Relaxed structures: amorphous C65B18N17 at 3.217 g/cm³

A learned potential made each cell by melting and quenching, and DFT then relaxed it at 0 K.

A cell of the glass, at a fixed density (B17C64N17), relaxed in r2SCAN+rVV10:
98
Lattice="8.502 0 0 0 8.502 0 0 0 8.502" pbc="T T T"
N 8.378 2.821 0.024
C 4.41 4.64 0.138
N 0.314 7.264 0.211
B 5.517 0.766 0.446
N 6.049 2.157 0.466
N 3.938 0.679 0.742
B 3.586 7.727 0.674
C 7.435 2.153 0.814
N 2.783 2.734 1.003
N 1.508 4.993 1.004
C 7.844 0.748 1.11
C 8.353 5.001 1.123
B 8.013 6.574 1.274
C 6.382 7.04 1.31
C 4.642 4.903 1.517
C 6.484 0.049 1.601
B 3.52 1.804 1.725
C 2.277 3.759 1.705
N 2.821 7.166 1.673
C 2.284 5.899 1.909
C 0.325 0.944 2.185
N 7.488 2.765 2.203
C 5.471 6.187 2.223
B 7.422 4.309 2.29
C 3.346 4.791 2.264
C 5.853 4.762 2.444
C 0.186 7.093 2.651
N 0.799 8.421 2.746
C 6.11 0.788 2.799
C 0.286 2.333 2.833
C 6.398 2.129 2.903
C 1.446 3.407 2.889
C 1.33 6.142 2.994
B 3.352 7.505 3.064
N 4.654 6.689 3.28
C 3.507 1.753 3.421
N 3.105 0.38 3.566
C 3.8 4.549 3.597
C 0.953 4.792 3.57
C 5.219 4.242 3.746
C 8.003 4.625 3.742
C 7.816 7.088 3.848
C 2.396 2.742 3.949
N 2.105 6.943 3.905
B 1.767 8.445 3.923
C 5.725 2.805 3.995
C 5.475 0.613 4.065
C 7.436 5.874 4.204
C 0.059 2.253 4.344
C 4.706 1.803 4.455
C 2.899 4.072 4.613
B 4.959 6.822 4.7
C 7.99 3.579 4.855
C 1.622 4.855 4.906
C 7.442 8.112 4.877
C 1.435 2.118 4.954
C 8.177 0.941 5.099
C 5.827 8.172 5.053
C 1.219 0.664 5.176
C 6.584 3.245 5.239
C 5.757 4.519 5.22
B 2.085 6.371 5.239
C 6.505 5.746 5.267
C 3.678 6.552 5.715
C 0.674 4.141 5.846
C 3.47 3.942 5.945
B 4.754 1.543 6.14
C 7.853 7.503 6.216
C 1.34 2.853 6.34
C 4.809 4.38 6.309
N 0.858 7.106 6.341
C 5.153 0.014 6.428
C 6.425 2.28 6.366
C 7.001 6.35 6.393
C 7.646 1.393 6.463
C 3.728 5.305 6.487
B 1.554 8.475 6.526
C 2.772 2.92 6.638
C 3.991 7.552 6.785
N 3.488 1.92 7.037
C 7.458 0.1 7.25
N 2.803 8.148 7.227
B 0.379 2.062 7.313
B 0.697 4.622 7.289
N 6.594 6.042 7.607
B 5.895 2.734 7.692
C 5.249 4.058 7.683
B 1.102 6.663 7.745
C 6.024 8.375 7.683
N 1.123 0.843 7.802
B 6.677 4.666 7.906
C 3.436 5.494 7.921
B 2.861 0.896 7.977
C 1.86 5.315 8.115
C 4.287 6.845 8.108
C 8.074 4.231 8.338
C 5.84 7.001 8.338
C 8.473 0.087 8.4

A cell of the glass, at a fixed density (B19C66N17), relaxed in r2SCAN+rVV10:
102
Lattice="8.6093 0 0 0 8.6093 0 0 0 8.6093" pbc="T T T"
C 2.417 1.102 0.022
N 4.253 3.875 0.033
C 5.597 6.968 0.035
C 5.936 8.581 0.055
C 4.111 6.722 0.242
N 7.871 3.05 0.325
C 3.765 0.967 0.54
C 7.926 6.614 0.612
B 6.49 3.643 0.833
C 0.182 0.097 0.905
C 7.911 5.187 0.877
C 2.199 3.255 0.958
C 1.574 4.677 0.961
C 1.396 0.969 1.109
C 6.429 6.573 1.165
B 3.718 3.555 1.325
N 0.258 7.278 1.431
C 6.347 0.257 1.474
C 3.369 6.498 1.49
N 7.732 0.626 1.61
C 6.511 5.144 1.602
C 1.275 2.368 1.669
C 8.588 3.085 1.713
C 2.393 5.591 1.745
C 0.273 4.591 1.796
C 4.145 1.178 1.871
C 6.275 2.68 2.111
C 5.568 1.313 2.193
C 6.204 7.556 2.236
C 1.819 1.259 2.52
N 4.27 3.712 2.676
N 3.618 7.189 2.663
C 7.699 2.598 2.78
C 0.034 7.013 2.843
C 3.22 1.154 2.898
C 6.114 4.893 2.903
B 8.055 1.098 2.961
C 5.626 3.483 3.118
C 0.286 5.376 3.135
B 1.826 5.192 3.199
B 4.926 7.397 3.23
C 7.214 7.499 3.324
N 0.882 0.772 3.471
B 5.744 1.063 3.734
B 2.518 7.24 3.658
C 0.986 7.811 3.707
B 3.691 4.251 3.827
C 5.622 5.86 3.898
C 7.13 0.319 3.955
C 7.853 3.257 4.101
N 2.324 4.22 4.082
C 3.593 0.734 4.185
C 8.206 4.562 4.245
C 6.779 6.589 4.349
C 5.738 2.528 4.416
C 4.79 8.556 4.428
N 4.639 5.159 4.653
B 1.231 1.387 4.947
N 2.756 6.719 4.925
N 2.679 0.875 5.18
C 7.148 2.416 5.167
C 0.441 7.594 5.178
C 7.462 0.764 5.318
N 4.72 2.878 5.358
C 7.737 6.614 5.443
B 1.941 4.112 5.553
C 8.234 5.166 5.624
B 3.825 6.014 5.566
C 0.275 0.405 5.705
N 1.258 2.736 5.757
B 1.6 6.746 5.804
B 4.802 4.298 5.893
C 5.135 8.32 5.941
N 1.012 5.343 6.001
C 3.004 0.626 6.414
N 3.285 4.515 6.396
C 6.662 8.56 6.388
B 4.925 2.101 6.516
C 7.207 2.949 6.543
C 4.648 6.944 6.534
C 7.137 7.093 6.716
C 4.373 0.7 6.818
C 7.442 4.425 6.771
C 5.943 4.872 7.03
C 0.669 0.685 7.115
B 1.075 2.264 7.081
C 5.868 6.388 7.236
C 2.047 0.213 7.423
N 5.926 2.648 7.406
C 2.191 7.279 7.354
B 1.019 6.194 7.532
B 3.197 3.783 7.636
C 3.571 6.938 7.632
C 7.026 0.51 7.777
C 8.239 7.068 7.802
B 7.248 2.058 7.863
C 2.187 2.654 8.134
C 8.396 8.553 8.059
C 4.674 0.567 8.249
C 5.594 3.912 8.188
B 8.282 4.381 8.177
N 1.132 4.92 8.238

A cell of the glass, at a fixed density (B17C64N17), relaxed in r2SCAN+rVV10:
98
Lattice="8.502 0 0 0 8.502 0 0 0 8.502" pbc="T T T"
C 3.396 4.515 0.162
B 7.217 6.132 0.186
C 2.544 3.175 0.312
C 6.095 4.412 0.304
B 0.268 4.436 0.442
C 5.185 7.59 0.354
C 0.647 0.046 0.608
C 7.024 1.254 0.842
C 4.678 0.678 0.922
C 7.638 8.392 0.876
C 4.722 4.471 0.997
C 2.622 6.906 1.03
C 2.532 5.406 1.077
C 7.282 3.983 1.152
B 7.663 2.515 1.407
C 1.296 7.426 1.404
B 1.23 1.245 1.469
C 1.241 5.011 1.569
C 3.549 0.381 1.732
N 4.468 3.23 1.703
C 5.844 0.903 1.787
B 3.021 2.804 1.783
C 7.619 6.227 1.78
C 4.982 7.037 1.756
N 2.619 1.285 1.871
C 0.559 6.271 1.922
N 0.43 2.303 2.113
C 3.584 7.47 2.067
C 7.359 7.68 2.142
C 4.887 5.51 2.17
C 7.247 4.9 2.41
C 5.976 7.994 2.459
B 0.999 3.779 2.586
C 5.798 1.822 2.927
N 3.604 5.453 2.927
C 0.964 7.367 2.898
B 5.263 3.264 2.975
N 2.372 3.368 3.114
C 5.917 4.863 3.093
C 8.242 8.22 3.205
N 8.268 4.297 3.324
B 0.161 1.388 3.378
C 3.357 6.814 3.396
C 3.279 4.382 3.879
C 1.955 7.034 3.956
C 5.899 8.173 3.958
C 5.75 1.14 4.054
B 2.388 2.244 4.074
N 1.391 1.331 4.171
C 7.663 3.527 4.237
C 4.363 3.359 4.318
N 7.944 2.283 4.391
B 4.424 7.599 4.351
C 7.448 7.862 4.456
C 6.268 5.428 4.654
N 3.522 2.242 4.83
B 1.459 5.799 4.775
B 7.504 6.374 4.843
N 2.445 4.816 4.906
C 2.154 8.068 5.002
C 6.684 4.085 5.157
C 3.474 8.377 5.195
C 1.136 0.597 5.348
C 5.9 1.847 5.331
C 5.4 3.39 5.357
C 8.143 0.245 5.518
C 7.419 1.673 5.57
C 0.185 5.826 5.631
N 5.278 5.814 5.73
C 3.747 1.149 5.867
C 5.156 1.1 6.299
B 2.483 4.335 6.276
N 5.747 8.325 6.34
B 5.003 7.089 6.457
C 7.225 3.906 6.603
C 4.936 4.538 6.568
C 1.415 1.246 6.745
C 8.456 4.744 6.661
C 1.143 3.843 6.81
N 8.244 8.098 6.822
C 7.671 2.401 6.891
B 0.494 6.704 6.891
C 2.823 1.493 6.956
C 0.645 2.466 7.121
C 3.601 4.636 7.167
N 1.787 7.367 7.217
B 6.854 8.42 7.292
C 6.092 4.322 7.449
C 0.967 0.031 7.591
N 5.471 1.856 7.566
C 6.812 1.468 7.839
N 4.348 7.082 7.778
N 8.401 5.588 7.907
C 3.24 2.153 8.034
B 2.955 7.08 8.024
C 1.154 3.363 8.237
C 4.536 1.766 8.491
C 6.642 7.553 8.473

A cell of the glass, at a fixed density (B19C66N17), relaxed in r2SCAN+rVV10:
102
Lattice="8.6093 0 0 0 8.6093 0 0 0 8.6093" pbc="T T T"
B 0.247 1.461 0.045
C 5.971 5.007 0.069
C 7.567 5.012 0.178
N 7.61 2.24 0.272
C 8.222 6.449 0.266
C 0.175 0.024 0.352
B 4.86 0.074 0.39
B 6.085 2.238 0.398
C 1.662 3.67 0.415
C 1.648 2.137 0.477
C 3.161 3.969 0.55
C 3.318 6.945 0.79
C 2.099 6.328 0.93
C 5.17 5.268 1.396
B 7.762 2.817 1.548
C 8.07 4.292 1.503
C 3.812 4.546 1.58
C 8.078 7.02 1.619
C 1.029 4.159 1.679
N 5.131 8.22 1.74
N 5.753 2.102 1.809
C 0.124 8.343 1.805
B 2.228 1.903 1.882
B 4.436 6.753 1.857
C 1.729 5.478 2.035
N 2.701 0.594 2.313
B 5.982 0.71 2.435
B 4.018 0.157 2.611
B 5.594 3.206 2.625
C 5.888 4.748 2.588
B 1.556 8.363 2.596
C 7.647 0.546 2.689
C 7.398 4.896 2.715
C 2.997 5.046 2.736
C 1.661 3.107 2.802
C 7.867 6.294 2.811
C 8.042 1.999 2.856
B 0.855 6.137 3.177
C 3.803 6.179 3.327
C 0.778 2.128 3.455
N 4.896 0.683 3.622
N 1.597 7.386 3.593
C 2.323 4.063 3.761
C 5.152 5.45 3.791
C 7.178 7.077 3.825
N 5.047 2.925 3.875
C 7.317 2.696 4.039
C 7.653 4.077 3.966
C 7.658 8.449 3.957
C 4.417 1.823 4.121
C 1.139 5.014 4.341
C 6.069 6.51 4.334
C 2.708 6.858 4.374
C 0.948 1.343 4.53
B 4.744 4.163 4.661
C 3.231 3.61 4.912
N 8.538 4.423 4.919
C 8.181 0.722 5.006
C 7.245 1.91 5.132
C 3.408 2.101 5.149
C 1.79 5.923 5.25
C 2.097 1.297 5.506
C 3.308 7.607 5.52
N 5.703 7.004 5.584
B 4.719 8.143 5.561
N 5.572 4.326 5.896
B 2.679 4.076 6.196
C 7.87 4.837 6.194
N 7.892 6.179 6.169
C 0.724 6.5 6.232
C 2.314 8.507 6.187
N 5.036 0.675 6.268
B 5.088 5.72 6.35
B 8.411 0.274 6.443
C 4.37 1.977 6.393
C 6.719 2.176 6.472
C 2.569 5.513 6.505
C 3.674 6.399 6.499
N 1.552 3.43 6.646
C 0.951 7.904 6.586
C 1.547 2.036 6.737
C 5.583 3.124 6.67
B 6.739 6.956 6.681
C 6.159 0.838 7.101
N 0.263 1.597 7.127
N 7.159 8.292 7.182
C 1.378 5.665 7.37
B 7.822 2.673 7.454
C 8.099 4.208 7.525
C 3.653 2.247 7.621
C 2.538 0.09 7.746
C 1.004 4.234 7.692
N 5.671 6.131 7.732
C 2.426 1.589 7.913
B 4.258 6.786 7.852
C 1.241 7.972 8.09
C 4.018 3.392 8.232
C 5.472 3.565 8.169
N 5.659 1.026 8.374
C 1.148 6.55 8.513
C 3.64 8.056 8.47
C 7.602 7.841 8.565

A cell of the glass, at a fixed density (B19C66N17), relaxed in r2SCAN+rVV10:
102
Lattice="8.6093 0 0 0 8.6093 0 0 0 8.6093" pbc="T T T"
N 1.14 6.473 0.034
C 2.445 7.063 0.041
C 6.448 7.813 0.277
B 7.499 6.73 0.359
C 5.176 6.837 0.441
B 0.028 1.262 0.52
B 0.11 3.193 0.462
C 3.912 4.637 0.625
B 6.357 2.214 0.691
C 1.292 0.496 0.784
C 3.894 3.042 0.813
N 7.259 3.605 0.865
C 5.308 5.357 0.857
N 5.097 2.597 1.385
B 0.844 6.135 1.429
C 3.015 6.828 1.447
C 4.611 0.31 1.475
N 7.217 1.146 1.471
C 1.339 3.401 1.481
C 6.355 8.588 1.491
N 8.071 6.231 1.568
C 4.385 7.463 1.553
C 2.688 2.849 1.722
C 3.094 5.284 1.72
C 1.628 4.867 2.015
C 1.325 8.571 2.042
C 1.909 7.323 2.333
C 6.973 3.757 2.378
C 5.322 5.536 2.4
B 0.528 2.467 2.484
B 5.49 3.011 2.7
C 5.222 6.992 2.743
C 6.57 7.618 2.711
C 7.414 6.29 2.781
B 4.504 1.041 2.905
C 3.989 5.106 2.939
B 7.233 1.586 2.977
N 7.912 2.886 3.026
C 6.581 5.04 2.992
C 0.843 0.915 3.05
C 3.002 2.894 3.253
N 4.266 3.705 3.434
N 5.816 1.685 3.513
C 1.411 4.835 3.472
C 2.063 6.929 3.748
N 8.154 0.651 3.832
C 3.275 1.485 3.859
C 1.94 3.675 4.02
C 3.434 6.178 3.964
C 4.534 7.187 3.978
C 7.315 8.041 3.992
C 1.889 0.868 4.131
C 8.049 6.596 4.134
C 0.947 6.023 4.26
B 6.492 4.614 4.527
C 1.932 8.088 4.751
B 4.993 3.733 4.854
C 1.142 3.106 4.974
C 5.002 7.966 4.967
B 6.139 1.544 5.069
C 6.35 8.47 5.121
C 1.248 1.707 5.226
C 8.459 1.115 5.306
C 7.774 4.497 5.283
C 3.505 5.687 5.311
C 7.238 5.839 5.296
B 3.732 1.493 5.43
N 4.212 4.663 5.644
N 7.441 2.003 5.69
N 4.962 2.333 5.734
C 0.322 3.984 5.788
C 0.799 7.638 5.795
B 1.292 6.131 5.86
C 2.847 7.964 5.919
N 4.142 8.601 5.9
C 8.415 8.46 6.137
C 2.838 6.528 6.244
C 2.294 1.665 6.345
C 6.981 8.043 6.495
C 6.793 6.463 6.598
C 1.131 4.673 6.768
N 5.394 6.19 6.839
B 2.105 0.256 6.973
C 4.789 4.855 6.954
B 7.507 2.129 7.119
C 5.167 2.533 7.263
C 2.652 2.723 7.269
C 2.388 4.061 7.27
N 5.721 3.888 7.376
B 4.662 8.493 7.422
C 6.208 0.113 7.642
C 3.269 6.384 7.646
B 0.434 5.642 7.721
C 4.6 6.991 7.723
C 6.25 1.667 7.838
N 7.533 5.788 7.83
C 3.482 4.931 7.852
N 0.056 2.227 7.97
C 3.803 2.25 8.115
C 2.349 0.007 8.459
C 3.813 0.699 8.554
B 6.454 4.557 8.584
